Relaxed structures from a DFT study of Ga on Si's site at the Frank partial of interstitial type in Si (Fd-3m)

They can include metastable forms and reference structures, such as a clean host or a free molecule. Learned potentials proposed many of the starting structures, and made any amorphous part.

The defect in the dipole's cell (GaSi623, charge -1), relaxed in r2SCAN:
624
Lattice="20.0514 -20.3168 -0.0005 20.2121 20.3168 -0.0013 0 0 15.3992" pbc="T T T"
Si 25.354 -12.392 0.018
Si 18.646 -9.76 0.017
Si 14.112 -9.169 0.004
Si 20.894 -9.01 0.037
Si 14.132 -6.776 0.042
Si 25.561 6.786 0.04
Si 18.795 9.021 0.036
Si 25.577 9.178 0.001
Si 21.044 9.771 0.016
Si 14.333 12.404 0.018
Si 25.369 -10.049 0.056
Si 27.653 -9.519 0.098
Si 27.651 -7.138 0.114
Si 20.922 -6.658 0.076
Si 29.92 -6.572 0.112
Si 23.2 -5.968 0.096
Si 16.366 -5.901 0.066
Si 23.251 -3.59 0.135
Si 16.382 -3.52 0.116
Si 11.798 -2.814 0.119
Si 18.66 -2.739 0.126
Si 21.034 2.75 0.124
Si 27.877 2.824 0.095
Si 23.312 3.531 0.113
Si 16.449 3.604 0.137
Si 23.326 5.911 0.063
Si 16.492 5.981 0.097
Si 9.775 6.564 0.129
Si 18.772 6.67 0.076
Si 12.039 7.145 0.116
Si 12.036 9.526 0.098
Si 14.319 10.06 0.056
Si 29.934 -4.189 0.158
Si 25.536 -2.877 0.162
Si 18.71 -0.366 0.189
Si 25.51 -0.448 0.247
Si 20.985 0.377 0.188
Si 14.163 2.895 0.165
Si 9.756 4.167 0.175
Si 14.173 0.472 0.278
Si 11.914 -0.296 0.424
Si 27.753 0.329 0.398
Si 8.301 -1.34 1.474
Si 31.35 1.316 1.523
Si 6.014 -1.136 1.599
Si 33.644 1.144 1.608
Si 35.84 -1.943 1.737
Si 33.729 -1.117 1.661
Si 5.954 1.125 1.656
Si 3.845 1.956 1.74
Si 37.81 1.977 1.735
Si 22.088 18.35 1.733
Si 19.746 -19.147 1.752
Si 17.556 -15.998 1.837
Si 6.385 -4.769 1.84
Si 8.504 -3.637 1.839
Si 31.172 3.624 1.843
Si 33.289 4.769 1.842
Si 22.13 16.008 1.834
Si 19.941 19.158 1.751
Si 24.116 -16.061 1.869
Si 19.75 -15.206 1.855
Si 26.44 -13.25 1.943
Si 13.072 -13.22 1.869
Si 19.749 -12.875 1.897
Si 15.255 -12.237 1.888
Si 21.983 -12.146 1.918
Si 15.269 -9.879 1.925
Si 10.806 -9.579 1.892
Si 17.497 -9.02 1.946
Si 10.855 -7.2 1.888
Si 33.325 -4.724 1.899
Si 35.621 -4.244 1.867
Si 6.36 4.741 1.897
Si 28.837 7.206 1.888
Si 22.192 9.031 1.944
Si 28.885 9.584 1.89
Si 24.421 9.888 1.923
Si 17.703 12.156 1.917
Si 24.429 12.245 1.885
Si 19.937 12.885 1.895
Si 26.613 13.221 1.865
Si 13.249 13.265 1.942
Si 19.935 15.216 1.852
Si 28.738 -10.437 2.027
Si 22.006 -9.812 1.959
Si 24.279 -9.184 1.982
Si 30.998 -7.492 2.033
Si 24.304 -6.823 2.017
Si 17.518 -6.658 1.987
Si 26.579 -6.199 2.04
Si 12.975 -6.034 1.97
Si 19.78 -5.881 2.005
Si 12.966 -3.597 2.034
Si 19.816 -3.517 2.046
Si 15.227 -2.737 2.048
Si 24.469 2.748 2.044
Si 19.882 3.529 2.045
Si 26.73 3.603 2.029
Si 19.914 5.893 2.004
Si 26.716 6.039 1.968
Si 13.105 6.209 2.044
Si 22.176 6.669 1.985
Si 15.385 6.829 2.018
Si 8.692 7.5 2.039
Si 15.407 9.192 1.983
Si 17.682 9.82 1.958
Si 10.954 10.447 2.026
Si 26.644 -3.797 2.069
Si 28.928 -3.18 2.099
Si 22.105 -2.785 2.063
Si 22.132 -0.409 2.119
Si 17.569 0.421 2.121
Si 17.593 2.798 2.065
Si 10.79 3.158 2.134
Si 13.069 3.801 2.08
Si 15.303 -0.341 2.175
Si 24.399 0.353 2.165
Ga 28.783 -0.736 2.392
Si 10.877 0.719 2.424
Si 8.827 -0.069 3.336
Si 30.865 0.065 3.421
Si 5.037 -1.927 3.546
Si 34.642 1.932 3.549
Si 32.555 -1.569 3.6
Si 2.882 -1.159 3.648
Si 36.8 1.17 3.647
Si 7.154 1.596 3.576
Si 20.759 -18.344 3.681
Si 36.84 -1.144 3.664
Si 2.845 1.155 3.664
Si 18.927 18.356 3.679
Si 20.829 -16.001 3.775
Si 23.045 -15.262 3.797
Si 16.458 -15.232 3.767
Si 16.426 -12.91 3.809
Si 23.076 -12.949 3.84
Si 18.638 -12.1 3.826
Si 11.954 -10.237 3.817
Si 9.706 -6.544 3.802
Si 5.182 -4.217 3.755
Si 9.727 -4.153 3.787
Si 32.245 -3.858 3.82
Si 7.443 3.882 3.818
Si 29.956 4.162 3.79
Si 34.502 4.223 3.755
Si 29.986 6.551 3.804
Si 32.117 7.716 3.797
Si 27.739 10.246 3.815
Si 21.049 12.112 3.824
Si 27.784 12.61 3.794
Si 23.262 12.92 3.806
Si 16.612 12.961 3.839
Si 23.225 15.242 3.765
Si 16.641 15.275 3.795
Si 18.858 16.013 3.773
Si 25.355 -12.39 3.868
Si 25.371 -10.047 3.905
Si 18.647 -9.759 3.867
Si 27.655 -9.514 3.948
Si 14.113 -9.167 3.853
Si 20.895 -9.008 3.887
Si 14.133 -6.775 3.891
Si 20.924 -6.656 3.926
Si 23.203 -5.963 3.944
Si 16.367 -5.9 3.915
Si 23.326 5.911 3.913
Si 16.492 5.981 3.947
Si 18.771 6.67 3.925
Si 25.561 6.786 3.889
Si 18.795 9.021 3.886
Si 25.577 9.178 3.85
Si 12.036 9.526 3.948
Si 21.044 9.771 3.865
Si 14.319 10.06 3.905
Si 14.333 12.403 3.867
Si 27.655 -7.131 3.96
Si 29.923 -6.556 3.979
Si 29.934 -4.166 4.003
Si 23.259 -3.585 3.982
Si 16.383 -3.519 3.966
Si 25.547 -2.866 3.999
Si 11.798 -2.814 3.969
Si 18.661 -2.738 3.974
Si 18.711 -0.365 4.038
Si 20.986 0.376 4.037
Si 21.036 2.749 3.974
Si 27.884 2.825 3.979
Si 14.163 2.895 4.015
Si 23.314 3.53 3.962
Si 16.449 3.605 3.987
Si 9.755 4.167 4.024
Si 9.774 6.564 3.979
Si 12.039 7.145 3.966
Si 25.538 -0.436 4.125
Si 14.173 0.472 4.127
Si 11.913 -0.296 4.274
Si 27.791 0.339 4.286
Si 8.301 -1.34 5.323
Si 31.421 1.359 5.341
Si 6.014 -1.136 5.448
Si 33.756 -1.113 5.526
Si 5.954 1.125 5.506
Si 33.7 1.15 5.474
Si 19.745 -19.146 5.601
Si 35.86 -1.946 5.6
Si 3.844 1.956 5.589
Si 37.809 1.978 5.583
Si 22.088 18.35 5.582
Si 19.94 19.159 5.6
Si 24.116 -16.061 5.719
Si 17.556 -15.996 5.686
Si 19.751 -15.204 5.704
Si 13.078 -13.211 5.718
Si 19.751 -12.872 5.747
Si 15.26 -12.233 5.738
Si 10.806 -9.578 5.741
Si 10.855 -7.199 5.737
Si 6.386 -4.769 5.689
Si 33.328 -4.726 5.742
Si 35.625 -4.245 5.719
Si 8.504 -3.637 5.689
Si 31.188 3.651 5.689
Si 6.36 4.741 5.747
Si 33.304 4.781 5.691
Si 28.836 7.21 5.737
Si 28.884 9.587 5.74
Si 24.429 12.246 5.735
Si 19.937 12.885 5.745
Si 26.613 13.222 5.715
Si 19.935 15.216 5.702
Si 22.129 16.009 5.684
Si 26.44 -13.25 5.792
Si 21.986 -12.143 5.768
Si 15.271 -9.876 5.775
Si 22.01 -9.807 5.808
Si 24.285 -9.177 5.832
Si 17.498 -9.019 5.795
Si 17.518 -6.657 5.836
Si 12.975 -6.034 5.819
Si 26.713 6.05 5.823
Si 22.175 6.669 5.834
Si 22.192 9.031 5.793
Si 15.407 9.192 5.832
Si 17.682 9.821 5.808
Si 24.421 9.888 5.772
Si 17.703 12.156 5.766
Si 13.25 13.264 5.792
Si 28.739 -10.436 5.876
Si 31 -7.494 5.885
Si 24.31 -6.813 5.865
Si 26.59 -6.19 5.888
Si 19.78 -5.881 5.854
Si 26.63 -3.78 5.919
Si 12.966 -3.597 5.884
Si 19.815 -3.517 5.895
Si 22.103 -2.786 5.909
Si 15.227 -2.737 5.897
Si 24.466 2.748 5.895
Si 17.593 2.798 5.914
Si 19.881 3.529 5.894
Si 26.722 3.617 5.882
Si 13.068 3.801 5.93
Si 19.913 5.893 5.853
Si 13.105 6.209 5.894
Si 15.385 6.829 5.868
Si 8.692 7.501 5.888
Si 10.955 10.445 5.878
Si 28.908 -3.132 5.961
Si 22.118 -0.41 5.975
Si 15.303 -0.342 6.024
Si 17.569 0.421 5.97
Si 24.383 0.351 6.015
Si 10.79 3.158 5.984
Si 28.817 -0.687 6.26
Si 10.876 0.719 6.273
Si 8.826 -0.069 7.185
Si 30.864 0.091 7.194
Si 5.036 -1.927 7.395
Si 32.535 -1.578 7.433
Si 7.154 1.596 7.425
Si 34.67 1.941 7.415
Si 20.758 -18.343 7.531
Si 2.881 -1.159 7.498
Si 36.855 -1.142 7.522
Si 2.844 1.155 7.514
Si 36.82 1.171 7.507
Si 18.938 18.355 7.535
Si 20.829 -16 7.625
Si 23.045 -15.262 7.646
Si 16.464 -15.228 7.619
Si 5.182 -4.216 7.605
Si 9.727 -4.153 7.637
Si 29.964 4.163 7.636
Si 34.509 4.231 7.608
Si 32.118 7.716 7.645
Si 27.783 12.611 7.644
Si 23.225 15.243 7.614
Si 16.643 15.274 7.646
Si 18.86 16.012 7.624
Si 16.428 -12.907 7.659
Si 23.077 -12.948 7.69
Si 25.356 -12.389 7.718
Si 18.641 -12.099 7.676
Si 11.953 -10.237 7.667
Si 18.648 -9.758 7.717
Si 14.113 -9.168 7.703
Si 20.896 -9.008 7.737
Si 14.132 -6.775 7.741
Si 9.706 -6.544 7.652
Si 32.248 -3.867 7.665
Si 7.443 3.882 7.668
Si 29.984 6.553 7.652
Si 25.557 6.792 7.741
Si 18.795 9.021 7.735
Si 25.575 9.182 7.702
Si 21.044 9.772 7.714
Si 27.738 10.247 7.665
Si 21.049 12.112 7.673
Si 14.334 12.403 7.717
Si 23.261 12.921 7.655
Si 16.614 12.96 7.69
Si 25.372 -10.045 7.754
Si 27.656 -9.513 7.797
Si 27.654 -7.13 7.81
Si 20.923 -6.657 7.775
Si 29.918 -6.547 7.821
Si 23.202 -5.967 7.794
Si 16.366 -5.9 7.765
Si 23.246 -3.59 7.833
Si 16.381 -3.52 7.815
Si 11.798 -2.814 7.818
Si 18.66 -2.738 7.824
Si 21.032 2.749 7.824
Si 27.891 2.824 7.813
Si 23.31 3.531 7.811
Si 16.448 3.604 7.836
Si 23.324 5.912 7.763
Si 16.492 5.981 7.796
Si 9.775 6.564 7.828
Si 18.771 6.67 7.774
Si 12.039 7.144 7.816
Si 12.036 9.525 7.799
Si 14.32 10.059 7.755
Si 29.933 -4.147 7.856
Si 25.532 -2.88 7.855
Si 18.704 -0.366 7.89
Si 20.977 0.377 7.888
Si 14.162 2.894 7.864
Si 9.755 4.166 7.874
Si 25.52 -0.457 7.966
Si 14.172 0.472 7.976
Si 11.912 -0.296 8.123
Si 27.784 0.304 8.118
Si 8.302 -1.34 9.172
Si 31.392 1.349 9.183
Si 6.014 -1.136 9.298
Si 33.679 1.149 9.309
Si 35.844 -1.944 9.442
Si 33.733 -1.113 9.364
Si 5.953 1.125 9.355
Si 3.844 1.956 9.439
Si 37.82 1.98 9.441
Si 22.092 18.349 9.435
Si 19.753 -19.147 9.456
Si 17.559 -15.995 9.538
Si 6.386 -4.769 9.539
Si 8.504 -3.636 9.539
Si 31.185 3.646 9.54
Si 33.303 4.779 9.542
Si 22.131 16.008 9.534
Si 19.947 19.159 9.456
Si 24.116 -16.06 9.568
Si 19.753 -15.203 9.555
Si 13.076 -13.211 9.568
Si 26.44 -13.249 9.642
Si 19.752 -12.872 9.597
Si 15.259 -12.234 9.588
Si 21.987 -12.143 9.618
Si 15.27 -9.877 9.625
Si 10.806 -9.579 9.591
Si 17.498 -9.019 9.645
Si 10.854 -7.199 9.587
Si 33.327 -4.727 9.594
Si 35.623 -4.244 9.567
Si 6.36 4.741 9.596
Si 28.836 7.208 9.586
Si 22.191 9.032 9.643
Si 28.884 9.587 9.589
Si 24.418 9.893 9.622
Si 17.704 12.155 9.617
Si 24.428 12.249 9.585
Si 19.938 12.884 9.595
Si 26.613 13.222 9.565
Si 13.25 13.263 9.641
Si 19.936 15.216 9.553
Si 28.738 -10.435 9.726
Si 22.009 -9.807 9.659
Si 24.285 -9.178 9.682
Si 30.997 -7.486 9.732
Si 24.308 -6.815 9.716
Si 17.517 -6.657 9.686
Si 26.588 -6.195 9.74
Si 12.975 -6.035 9.669
Si 19.779 -5.882 9.704
Si 12.966 -3.597 9.733
Si 19.812 -3.517 9.745
Si 15.226 -2.738 9.747
Si 24.465 2.749 9.743
Si 19.878 3.53 9.744
Si 26.726 3.608 9.728
Si 19.911 5.894 9.703
Si 26.714 6.046 9.667
Si 13.106 6.206 9.743
Si 22.173 6.67 9.683
Si 15.386 6.828 9.718
Si 8.692 7.501 9.738
Si 15.407 9.192 9.682
Si 17.683 9.819 9.658
Si 10.953 10.45 9.725
Si 26.625 -3.786 9.773
Si 28.905 -3.143 9.823
Si 22.1 -2.786 9.761
Si 22.122 -0.409 9.817
Si 17.562 0.421 9.82
Si 17.59 2.798 9.764
Si 10.79 3.157 9.834
Si 13.069 3.8 9.78
Si 15.298 -0.342 9.875
Si 24.39 0.352 9.865
Si 28.815 -0.703 10.116
Si 10.877 0.718 10.123
Si 8.827 -0.07 11.035
Si 30.86 0.083 11.046
Si 5.04 -1.927 11.246
Si 32.534 -1.583 11.283
Si 2.886 -1.158 11.349
Si 7.154 1.596 11.275
Si 34.651 1.936 11.257
Si 20.763 -18.343 11.385
Si 36.84 -1.143 11.368
Si 2.848 1.155 11.366
Si 36.807 1.17 11.351
Si 18.927 18.355 11.382
Si 20.83 -16 11.476
Si 23.046 -15.262 11.496
Si 16.461 -15.231 11.469
Si 16.427 -12.909 11.509
Si 23.077 -12.948 11.54
Si 18.639 -12.1 11.526
Si 11.952 -10.237 11.517
Si 9.706 -6.544 11.502
Si 5.182 -4.217 11.455
Si 9.727 -4.153 11.487
Si 32.245 -3.87 11.517
Si 7.443 3.882 11.518
Si 29.962 4.161 11.488
Si 34.505 4.227 11.459
Si 29.983 6.551 11.503
Si 32.118 7.715 11.496
Si 25.575 9.183 11.548
Si 27.738 10.247 11.515
Si 21.049 12.112 11.524
Si 27.783 12.611 11.494
Si 23.262 12.921 11.507
Si 16.613 12.96 11.538
Si 23.226 15.242 11.465
Si 16.643 15.274 11.495
Si 18.859 16.012 11.473
Si 25.356 -12.39 11.568
Si 25.371 -10.046 11.605
Si 18.646 -9.759 11.567
Si 27.656 -9.515 11.648
Si 14.112 -9.168 11.553
Si 20.895 -9.009 11.587
Si 14.132 -6.776 11.591
Si 20.921 -6.658 11.625
Si 23.2 -5.968 11.645
Si 16.366 -5.901 11.615
Si 23.323 5.913 11.611
Si 16.492 5.981 11.647
Si 18.771 6.67 11.626
Si 25.556 6.793 11.585
Si 18.795 9.021 11.586
Si 12.036 9.524 11.644
Si 21.044 9.771 11.565
Si 14.32 10.058 11.604
Si 14.334 12.402 11.566
Si 27.653 -7.133 11.662
Si 29.917 -6.551 11.673
Si 29.932 -4.152 11.717
Si 23.244 -3.592 11.684
Si 16.381 -3.52 11.665
Si 25.531 -2.882 11.709
Si 11.798 -2.814 11.669
Si 18.658 -2.739 11.674
Si 18.703 -0.366 11.735
Si 20.975 0.377 11.732
Si 21.031 2.75 11.672
Si 27.888 2.825 11.665
Si 14.162 2.894 11.715
Si 23.308 3.532 11.66
Si 16.448 3.604 11.687
Si 9.755 4.166 11.724
Si 9.774 6.563 11.678
Si 12.039 7.143 11.663
Si 25.516 -0.459 11.819
Si 14.171 0.472 11.828
Si 11.912 -0.296 11.974
Si 27.781 0.301 11.965
Si 8.303 -1.34 13.023
Si 31.383 1.344 13.04
Si 6.016 -1.136 13.149
Si 33.725 -1.117 13.219
Si 5.956 1.125 13.206
Si 33.671 1.145 13.159
Si 19.745 -19.147 13.303
Si 35.838 -1.944 13.293
Si 3.847 1.956 13.291
Si 37.809 1.978 13.288
Si 22.09 18.35 13.282
Si 19.943 19.159 13.3
Si 24.116 -16.061 13.418
Si 17.556 -15.997 13.388
Si 19.751 -15.205 13.405
Si 13.075 -13.214 13.419
Si 19.75 -12.873 13.447
Si 15.258 -12.235 13.438
Si 10.806 -9.579 13.442
Si 10.854 -7.199 13.437
Si 6.386 -4.769 13.39
Si 33.329 -4.73 13.445
Si 35.624 -4.245 13.416
Si 8.504 -3.636 13.389
Si 31.182 3.643 13.392
Si 6.36 4.74 13.446
Si 33.3 4.777 13.392
Si 28.836 7.207 13.438
Si 28.884 9.586 13.44
Si 24.429 12.245 13.435
Si 19.938 12.885 13.445
Si 26.613 13.221 13.415
Si 19.935 15.216 13.402
Si 22.13 16.008 13.384
Si 26.44 -13.251 13.492
Si 21.985 -12.144 13.468
Si 15.269 -9.878 13.475
Si 22.008 -9.809 13.509
Si 24.283 -9.18 13.532
Si 17.497 -9.02 13.495
Si 17.517 -6.658 13.536
Si 12.975 -6.035 13.52
Si 26.709 6.051 13.511
Si 22.175 6.669 13.534
Si 22.192 9.031 13.493
Si 15.407 9.192 13.532
Si 17.682 9.82 13.508
Si 24.421 9.888 13.473
Si 17.703 12.156 13.467
Si 13.25 13.261 13.49
Si 28.738 -10.438 13.576
Si 31 -7.501 13.577
Si 24.306 -6.817 13.567
Si 26.586 -6.197 13.592
Si 19.778 -5.882 13.554
Si 26.624 -3.789 13.626
Si 12.966 -3.597 13.584
Si 19.813 -3.519 13.595
Si 22.1 -2.787 13.613
Si 15.226 -2.738 13.598
Si 17.593 2.798 13.614
Si 24.461 2.75 13.59
Si 19.881 3.529 13.595
Si 26.718 3.621 13.573
Si 13.068 3.801 13.63
Si 19.913 5.893 13.553
Si 13.105 6.209 13.593
Si 15.385 6.829 13.568
Si 8.692 7.499 13.588
Si 10.955 10.44 13.571
Si 28.901 -3.145 13.679
Si 22.112 -0.41 13.661
Si 15.302 -0.342 13.724
Si 17.568 0.421 13.671
Si 24.371 0.352 13.709
Si 10.79 3.158 13.684
Si 28.797 -0.701 13.964
Si 10.877 0.719 13.974
Si 8.828 -0.07 14.886
Si 30.84 0.078 14.904
Si 5.037 -1.927 15.095
Si 32.518 -1.587 15.135
Si 7.156 1.596 15.126
Si 34.64 1.932 15.109
Si 20.759 -18.344 15.231
Si 2.882 -1.159 15.198
Si 36.844 -1.144 15.214
Si 2.845 1.155 15.214
Si 36.799 1.17 15.201
Si 18.93 18.355 15.229
Si 20.828 -16.002 15.325
Si 23.045 -15.263 15.346
Si 16.458 -15.233 15.318
Si 5.182 -4.217 15.305
Si 9.727 -4.153 15.337
Si 29.954 4.154 15.338
Si 34.502 4.223 15.309
Si 32.116 7.713 15.347
Si 27.784 12.61 15.344
Si 23.225 15.242 15.314
Si 16.642 15.275 15.346
Si 18.858 16.013 15.322
Si 16.425 -12.91 15.359
Si 23.075 -12.95 15.39
Si 18.638 -12.101 15.376
Si 11.952 -10.239 15.368
Si 9.706 -6.544 15.352
Si 32.242 -3.877 15.364
Si 7.444 3.882 15.368
Si 29.984 6.545 15.353
Si 27.739 10.246 15.366
Si 21.049 12.112 15.374
Si 23.262 12.92 15.356
Si 16.613 12.961 15.388
